Relaxed structures: amorphous La52Si30Al11Ti7 oxide

A learned potential made each cell by melting and quenching, and DFT then relaxed it at 0 K.

A cell of the glass, with its volume free (Al4La20O64Si11Ti3), relaxed in r2SCAN+rVV10:
102
Lattice="11.493 0 0 0 11.493 0 0 0 11.493" pbc="T T T"
O 10.896 3.716 0.071
O 4.328 2.599 0.607
O 1.785 3.058 0.839
O 8.886 1.502 0.919
O 9.517 5.7 1.008
O 6.508 4.797 1.234
O 6.129 8.774 1.214
La 8.22 10.571 1.426
O 0.108 7.919 1.591
O 2.329 5.787 1.723
Ti 3.731 6.803 1.718
La 6.596 2.493 1.764
La 7.495 6.661 1.918
La 1.566 10.043 1.954
O 0.392 0.657 2.086
La 0.385 4.639 2.075
O 3.273 8.477 2.086
O 3.382 11.287 2.382
O 6.569 0.278 2.518
La 2.935 2.001 2.626
O 9.134 8.426 2.628
Si 10.685 8.071 2.899
O 4.934 6.476 3.117
La 4.961 9.892 3.159
O 9.198 0.026 3.342
Al 10.691 0.913 3.314
O 10.413 2.651 3.499
O 5.002 2.464 3.626
O 1.544 3.425 3.75
O 11.358 9.309 3.759
O 10.648 6.712 3.886
O 7.204 9.846 3.952
O 7.785 2.332 4.161
Ti 7.56 0.148 4.304
O 9.077 4.662 4.399
Si 9.21 2.996 4.523
O 7.01 6.763 4.513
Si 5.368 6.86 4.655
O 11.354 0.488 4.907
Si 5.015 1.819 5.103
Si 10.156 5.731 5.13
O 4.762 8.313 5.054
Al 0.4 10.335 5.099
O 2.152 10.451 5.073
O 5.834 0.421 5.231
O 3.421 1.312 5.393
La 8.539 8.7 5.381
La 0.786 2.704 5.703
O 11.37 4.953 5.787
O 4.919 5.843 5.864
O 8.271 11.097 5.953
O 9.628 2.676 6.06
La 7.092 4.703 6.14
O 5.435 2.934 6.178
Si 2.808 11.445 6.206
O 9.258 6.465 6.257
O 11.189 9.547 6.473
O 1.509 7.442 6.829
O 3.913 10.565 7.023
O 7.096 8.449 7.121
O 1.743 0.593 7.235
La 3.789 8.005 7.273
O 1.713 3.793 7.514
Si 0.53 8.573 7.49
La 9.59 0.756 7.567
La 3.903 4.078 7.61
La 6.348 10.59 7.609
O 7.311 1.251 8.203
O 7.086 5.253 8.222
La 0.394 5.526 8.22
O 10.897 7.763 8.337
O 8.91 10.191 8.514
La 8.454 7.106 8.628
O 1.469 9.361 8.555
O 3.92 6.164 8.67
O 5.374 3.02 9.029
O 5.109 0.394 9.248
Si 6.142 1.627 9.298
La 2.892 11.096 9.409
O 4.701 9.053 9.507
O 9.863 1.716 9.645
O 10.094 5.604 9.804
O 1.491 6.596 10.09
Si 8.841 9.868 10.086
O 2.397 1.756 10.257
Al 3.125 6.09 10.251
O 3.28 4.327 10.39
La 6.062 4.808 10.45
O 9.291 8.352 10.472
O 7.23 9.924 10.498
O 6.863 7.088 10.553
La 0.133 8.392 10.646
O 6.874 1.797 10.745
Al 8.613 2.151 10.809
O 8.374 3.919 10.807
Ti 5.862 8.538 10.855
O 9.812 10.735 11.054
Si 2.996 2.939 11.212
Si 9.727 4.782 11.166
O 1.312 10.499 11.199
La 0.038 1.31 11.328
O 4.295 6.807 11.396

A cell of the glass, with its volume free (Al4La20O64Si12Ti2), relaxed in r2SCAN+rVV10:
102
Lattice="11.3601 0 0 0 11.3601 0 0 0 11.3601" pbc="T T T"
O 6.62 1.928 0.08
Si 4.965 2.204 0.156
La 8.237 4.164 0.169
O 3.501 6.578 0.152
O 10.731 3.915 0.511
O 5.91 9.216 0.674
Si 0.749 3.051 0.778
Si 7.764 1.048 0.894
O 6.375 5.598 1.041
La 11.203 6.149 1.183
O 3.171 10.999 1.447
O 1.776 4.04 1.544
La 3.647 8.616 1.616
O 0.24 1.799 1.702
O 8.667 2.181 1.71
O 4.613 2.337 1.738
La 4.118 4.748 1.742
O 0.311 10.175 1.676
O 7.102 0.178 2.059
O 9.99 8.182 2.194
O 8.64 5.272 2.354
La 7.471 9.25 2.38
O 1.199 7.781 2.466
Si 7.052 5.586 2.551
Si 0.04 8.905 2.622
Al 10.117 1.924 2.687
O 3.955 6.726 3.027
La 1.654 0.342 3.074
O 7.009 7.057 3.293
O 6.198 4.45 3.362
O 11.183 5.649 3.622
O 10.006 0.5 3.66
La 5.969 1.906 3.74
O 2.64 9.608 3.812
O 10.661 2.999 3.965
O 5.234 9.418 3.967
O 11.231 9.412 4.172
O 3.989 0.489 4.256
La 2.067 6.486 4.272
La 9.293 7.014 4.451
O 8.41 9.418 4.549
Si 3.957 10.231 4.575
Al 9.818 10.426 4.595
Si 11.001 4.422 4.686
O 4.574 2.936 5.269
La 5.545 7.283 5.326
O 1.146 0.752 5.396
O 7.36 1.225 5.54
O 1.027 4.377 5.525
O 9.697 4.693 5.626
O 3.788 5.585 5.764
O 7.711 6.891 6.02
La 10.495 1.682 6.135
O 1.747 7.533 6.223
O 3.519 10.183 6.164
O 10.09 10.848 6.272
O 10.225 8.104 6.412
La 3.118 1.501 6.465
La 1.027 9.686 6.495
Ti 4.818 4.221 6.57
O 5.922 8.913 6.917
Si 6.817 1.527 7.055
La 8.02 9.488 7.102
O 6.612 3.164 7.18
O 5.397 0.786 7.391
La 8.046 5.095 7.383
O 5.769 5.645 7.403
La 2.009 5.648 7.497
O 3.589 3.758 7.754
Si 10.442 7.572 7.926
O 8.056 0.928 8.011
O 0.557 2.452 7.982
O 10.889 6.014 7.963
O 2.083 0.135 8.197
La 4.576 10.075 8.378
O 8.934 7.665 8.597
O 0.04 8.683 8.633
O 3.132 7.169 9.025
O 10.618 0.358 9.254
Ti 0.965 1.107 9.259
La 11.044 4.175 9.447
Al 8.988 1.143 9.498
O 6.695 10.182 9.485
O 9.137 2.883 9.62
O 7.556 5.404 9.65
La 5.181 5.726 9.715
O 6.484 7.644 9.974
Al 8.265 7.057 10.145
O 1.402 5.596 10.153
Si 2.299 6.94 10.426
O 3.629 9.784 10.54
O 1.148 2.565 10.622
O 4.077 1.058 10.747
Si 6.787 9.098 10.666
La 10.997 9.724 10.777
O 1.525 11.349 10.768
O 4.783 3.684 10.891
O 9.615 6.191 10.921
O 8.684 0.381 11.098
O 1.29 8.006 11.132
O 8.355 8.724 11.139
Si 3.101 11.148 11.204

A cell of the glass, with its volume free (Al4La18O61Si11Ti3), relaxed in r2SCAN+rVV10:
97
Lattice="11.0611 0 0 0 11.0611 0 0 0 11.0611" pbc="T T T"
O 10.741 2.976 0.037
O 0.982 0.241 0.098
O 4.904 7.741 0.096
La 6.856 0.584 0.247
O 6.805 3.022 0.426
O 0.113 5.691 0.445
Ti 6.819 7.731 0.589
O 8.798 4.634 0.82
Ti 2.36 10.311 0.779
O 4.298 10.788 0.799
Si 10.409 4.305 0.87
O 3.713 5.075 1.027
O 2.284 2.77 1.143
O 9.265 0.113 1.287
O 6.603 9.347 1.29
O 1.822 8.813 1.604
O 9.65 8.66 1.822
Si 3.195 3.825 1.95
La 0.173 1.482 2.004
O 7.283 6.796 2.115
O 2.159 0.266 2.44
O 10.827 4.087 2.418
La 3.253 7.064 2.382
O 6.61 1.205 2.452
Si 9.421 10.091 2.507
La 6.511 4.403 2.616
O 4.465 3.127 2.699
La 4.354 0.738 3.043
La 9.565 6.662 3.104
O 2.348 4.551 3.17
O 5.037 6.07 3.499
O 4.103 9.188 3.457
O 8.072 10.204 3.488
O 10.638 10.583 3.474
Si 7.394 0.632 3.734
Al 0.832 4.033 3.884
O 8.515 4.696 3.903
La 6.28 8.264 3.858
O 8.618 1.619 3.966
La 1.843 9.768 4.176
O 0.264 2.448 4.384
O 0.163 7.967 4.454
O 8.433 7.847 4.648
O 6.206 0.322 4.794
O 0.264 5.409 4.814
O 2.532 6.955 4.763
O 3.233 1.13 5.141
Al 9.855 1.89 5.12
O 6.494 4.124 5.272
Si 1.002 6.827 5.258
Si 8.09 4.393 5.443
La 4.36 5.225 5.58
O 5.509 7.261 5.916
O 2.129 3.644 5.962
La 9.621 9.277 5.964
O 9.003 3.124 6.087
O 10.041 0.665 6.347
Si 2.831 2.214 6.279
O 1.055 10.141 6.294
O 8.669 5.504 6.479
O 4.349 2.689 6.841
O 0.778 6.926 6.848
La 5.25 0.282 6.927
O 4.166 9.324 7.033
La 10.995 4.547 7.209
O 7.434 10.541 7.202
Al 0.522 0.531 7.344
Si 4.913 7.894 7.272
O 2.201 1.319 7.504
O 3.74 6.913 7.855
O 5.582 4.702 8.027
O 8.909 8.495 8.023
O 11.015 2.294 8.137
La 1.923 8.778 8.1
La 8.7 1.703 8.236
Si 5.122 3.164 8.263
O 6.164 7.98 8.312
O 6.223 1.979 8.413
La 7.904 6.275 8.487
Ti 7.482 9.502 8.702
O 0.19 10.481 8.681
O 10.196 5.756 9.029
O 8.254 3.818 9.322
O 3.991 3.199 9.43
O 1.607 5.018 9.394
O 5.833 10.22 9.587
O 8.432 10.865 9.668
La 4.213 5.655 9.843
La 1.699 2.418 9.864
Si 0.451 6.068 9.924
O 0.786 7.641 9.886
O 2.98 9.541 10.102
O 8.025 8.123 10.341
La 10.241 9.469 10.499
O 6.693 5.559 10.644
Al 4.648 9.467 10.656
Si 7.622 4.192 10.753

A cell of the glass, with its volume free (Al4La20O64Si11Ti3), relaxed in r2SCAN+rVV10:
102
Lattice="11.3885 0 0 0 11.3885 0 0 0 11.3885" pbc="T T T"
O 10.453 3.514 0.024
O 0.66 10.412 0.237
O 8.289 5.007 0.263
O 7.884 7.56 0.251
Si 7.096 6.129 0.406
O 2.824 0.975 0.575
O 3.589 6.045 0.701
O 9.791 1.379 0.926
Ti 1.705 6.266 0.936
Al 3.764 4.198 1.117
Si 4.535 9.882 1.165
La 9.75 10.483 1.238
La 0.74 2.012 1.305
O 4.806 2.611 1.28
O 1.971 4.143 1.445
O 11.165 5.978 1.521
O 5.604 8.762 1.54
O 5.041 0.05 1.588
Si 3.917 1.273 1.706
O 6.36 6.097 1.842
O 3.207 9.529 2.004
La 9.09 3.839 2.246
O 1.996 6.858 2.621
O 10.508 8.447 2.558
Si 10.501 6.831 2.764
La 7.535 8.109 2.786
O 0.035 0.081 2.866
O 4.048 4.525 2.937
O 9.011 6.231 2.914
La 4.39 6.931 2.9
O 8.024 10.415 2.962
O 11.198 3.19 3.095
O 3.281 1.547 3.156
La 1.301 9.614 3.2
O 8.636 1.548 3.598
La 1.623 4.587 3.786
La 5.396 2.811 3.92
O 7.347 4.139 3.892
Si 7.899 0.175 4.085
O 11.239 6.438 4.16
O 6.003 7.763 4.473
O 6.423 0.568 4.62
La 10.738 1.423 4.703
O 1.814 11.139 5.185
O 3.801 6.03 5.32
O 1.851 7.991 5.346
O 1.424 2.768 5.4
O 8.766 10.988 5.423
O 9.667 3.575 5.598
Ti 7.983 4.159 5.558
Al 0.076 7.212 5.71
Ti 2.531 1.353 5.764
O 4.287 1.961 5.821
O 10.936 8.958 5.94
Si 2.611 6.729 6.144
O 1.291 5.78 6.221
O 6.662 3.226 6.354
O 7.834 5.816 6.519
Al 9.448 9.729 6.481
La 5.706 7.162 6.624
O 10.38 6.506 6.949
O 8.363 8.359 6.903
La 6.427 0.818 7.036
La 1.835 9.701 7.064
O 10.856 1.362 7.167
Si 8.857 6.827 7.325
La 11.33 3.851 7.38
O 2.352 1.232 7.532
O 3.177 7.439 7.487
La 4.13 3.376 7.731
O 8.313 1.616 7.974
O 5.266 5.314 8.041
O 9.523 10.604 8.035
Si 9.716 0.858 8.201
O 3.663 10.42 8.251
O 2.117 4.252 8.459
O 9.716 4.29 8.844
O 5.639 2.199 8.931
O 8.502 6.698 8.892
O 5.556 8.181 8.925
O 6.361 10.754 8.95
La 7.376 4.157 9.066
O 1.083 9.556 9.243
Al 4.927 9.776 9.217
O 10.218 1.223 9.738
La 8.019 9.007 9.696
La 2.18 0.288 9.848
La 4.093 6.467 9.76
Si 1.999 3.953 10.074
O 1.349 2.491 10.256
O 3.562 3.981 10.599
O 1.206 5.298 10.565
O 6.11 5.705 10.577
La 10.204 5.898 10.582
O 10.337 8.604 10.633
O 8.024 2.488 10.714
Si 0.506 9.071 10.694
La 6.374 0.878 10.834
Si 9.609 2.212 10.914
O 4.369 10.072 10.9
O 7.95 10.701 11.212
O 1.396 7.816 11.295

A cell of the glass, with its volume free (Al5La19O62Si11Ti2), relaxed in r2SCAN+rVV10:
99
Lattice="11.288 0 0 0 11.288 0 0 0 11.288" pbc="T T T"
O 11.246 1.166 0.305
La 6.543 6.168 0.644
O 4.054 7.189 0.639
O 4.972 2.037 0.69
La 1.21 10.34 0.694
O 7.11 3.894 0.794
Si 6.562 2.373 0.862
Ti 10.274 4.85 1.018
O 0.708 5.609 1.305
O 4.838 10.234 1.343
La 3.271 4.416 1.474
O 9.006 5.981 1.604
La 9.306 0.765 1.766
O 1.31 8.133 1.803
O 9.848 3.335 1.879
O 7.915 9.941 1.901
La 9.867 8.289 2.2
O 6.194 7.999 2.316
O 6.961 1.873 2.399
O 5.258 5.31 2.402
O 10.868 10.344 2.413
Si 1.171 6.672 2.508
O 2.46 10.627 2.578
La 3.774 8.461 2.654
La 4.59 0.633 2.811
O 2.585 6.162 3.045
Si 7.001 9.194 3.042
La 7.963 4.002 3.183
O 3.656 2.903 3.279
O 11.242 6.819 3.567
Al 5.497 5.908 4.018
O 8.183 8.549 4.031
O 6.15 10.229 3.954
O 7.242 6.003 4.088
O 9.189 0.659 4.206
La 1.037 10.555 4.503
O 4.647 7.268 4.728
Si 4.136 3.278 4.76
O 3.351 0.003 5.033
O 5.243 4.439 4.97
O 2.32 8.43 5.106
O 11.265 1.928 5.213
O 8.667 3.053 5.237
Si 9.655 1.748 5.346
O 5.031 1.971 5.304
Ti 8.05 7.006 5.499
O 9.489 6.072 5.696
La 8.013 10.472 5.725
O 2.894 3.522 5.768
O 10.711 9.24 5.767
Si 3.518 7.612 5.882
La 0.331 6.864 5.998
Si 4.275 0.745 6.088
O 2.818 6.225 6.472
O 6.88 6.234 6.721
O 8.091 8.494 6.666
O 5.534 11.166 6.736
O 9.338 0.993 6.791
La 7.086 3.979 7.023
Al 3.176 4.622 7.139
O 4.191 8.461 7.092
O 1.067 10.925 7.149
La 1.201 2.039 7.195
O 3.444 1.193 7.395
Al 11.151 9.654 7.42
O 4.749 4.497 7.94
O 0.854 8.297 7.999
O 11.257 5.462 8.051
La 6.513 8.003 8.249
Si 6.005 0.402 8.253
O 6.446 1.95 8.256
O 8.869 3.564 8.423
O 2.28 3.744 8.354
La 2.941 10.068 8.355
O 7.274 10.736 8.538
O 9.977 9.934 8.688
Al 10.376 4.234 8.942
La 8.906 1.243 9.158
O 11.174 2.595 9.346
O 4.869 0.13 9.373
Al 4.681 5.448 9.411
O 3.351 6.647 9.475
O 6.223 6.192 9.638
La 3.906 2.422 9.697
O 1.858 0.841 9.79
La 0.782 6.825 9.774
O 4.945 8.781 9.931
Si 9.452 9.364 10.145
O 8.067 8.489 10.174
O 2.401 8.835 10.44
Si 0.896 1.965 10.547
O 10.322 5.019 10.509
Si 3.739 7.884 10.515
O 4.478 4.443 10.79
O 10.646 8.546 10.941
O 9.131 10.751 10.933
La 6.479 10.302 11.132
O 7.441 1.401 11.16
O 1.919 3.019 11.216

A cell of the glass, with its volume free (Al4La20O64Si11Ti3), relaxed in r2SCAN+rVV10:
102
Lattice="11.3331 0 0 0 11.3331 0 0 0 11.3331" pbc="T T T"
O 6.58 2.807 0.226
Si 5.753 4.261 0.293
O 1.001 8.381 0.519
O 9.983 0.637 0.602
O 4.179 3.911 0.581
Al 2.272 9.611 0.733
La 8.177 10.252 0.731
O 7.512 7.826 0.815
O 9.233 4.235 0.933
Ti 10.894 3.641 1.368
O 6.46 5.169 1.443
Si 2.438 1.25 1.456
O 3.529 8.703 1.469
O 6.071 10.923 1.46
O 1.609 11.132 1.511
La 9.426 6.719 1.733
O 9.953 9.045 1.939
O 1.455 2.382 2.08
O 0.154 5.192 2.142
O 3.892 1.04 2.155
La 5.502 7.949 2.304
La 1.941 6.949 2.4
La 10.915 0.643 2.785
La 7.762 3.637 2.753
Al 5.17 0.032 2.886
O 4.046 6.353 2.875
O 10.194 2.861 2.989
La 3.46 4.068 3.028
O 8.683 10.942 3.219
Si 9.338 9.463 3.372
O 8.763 5.487 3.649
O 5.505 3.512 3.792
O 8.148 8.46 3.786
O 1.719 8.811 3.809
O 4.911 9.912 3.826
O 6.056 0.995 4.097
O 10.891 7.26 4.116
O 10.665 9.822 4.317
O 2.903 2.541 4.554
La 10.978 4.743 4.566
O 1.81 5.407 4.589
Si 0.365 8.549 4.682
O 0.817 0.831 4.903
Si 5.948 2.415 4.883
O 7.387 2.954 5.358
Si 1.906 1.844 5.532
La 3.32 9.509 5.5
La 7.241 10.501 5.498
La 8.364 6.945 5.632
O 6.223 8.291 5.838
O 8.812 0.9 6.026
O 5.019 2.263 6.227
O 0.864 8.753 6.208
O 1.003 3.015 6.336
O 3.877 7.252 6.299
O 9.172 9.207 6.431
O 9.284 4.272 6.503
O 2.764 0.901 6.595
O 6.192 5.784 6.619
La 10.702 11.2 6.632
Al 8.558 2.534 6.74
O 4.998 10.993 6.696
Si 5.434 7.201 6.753
O 10.901 6.373 6.855
La 1.999 5.958 6.956
Si 4.314 1.066 7.137
O 10.226 2.289 7.824
Si 0.372 2.935 7.879
O 3.458 9.431 7.926
O 7.04 10.431 7.923
La 5.621 3.957 8.014
Ti 9.817 5.204 7.987
O 8.682 6.777 7.98
O 7.524 2.617 8.178
O 3.318 4.595 8.262
O 5.662 7.747 8.322
La 10.388 8.413 8.283
O 0.32 4.471 8.424
Ti 5.298 9.628 8.355
O 0.681 10.297 8.508
O 4.528 1.553 8.649
O 1.35 2.063 8.786
O 9.589 11.205 8.8
Al 2.11 9.421 8.997
Si 8.105 10.666 9.116
O 1.431 7.762 9.241
O 8.859 4.773 9.477
O 8.366 9.189 9.804
La 7.454 6.833 9.966
O 5.292 9.997 10.01
O 7.472 0.36 10.241
La 8.735 2.569 10.22
La 2.316 3.868 10.248
O 5.893 4.983 10.158
La 0.469 0.525 10.329
O 10.525 7.053 10.472
O 2.457 10.259 10.478
Si 0.798 7.213 10.691
La 5.092 0.838 10.939
O 0.012 2.991 11.052
O 2.693 1.573 11.222
O 1.631 5.937 11.22
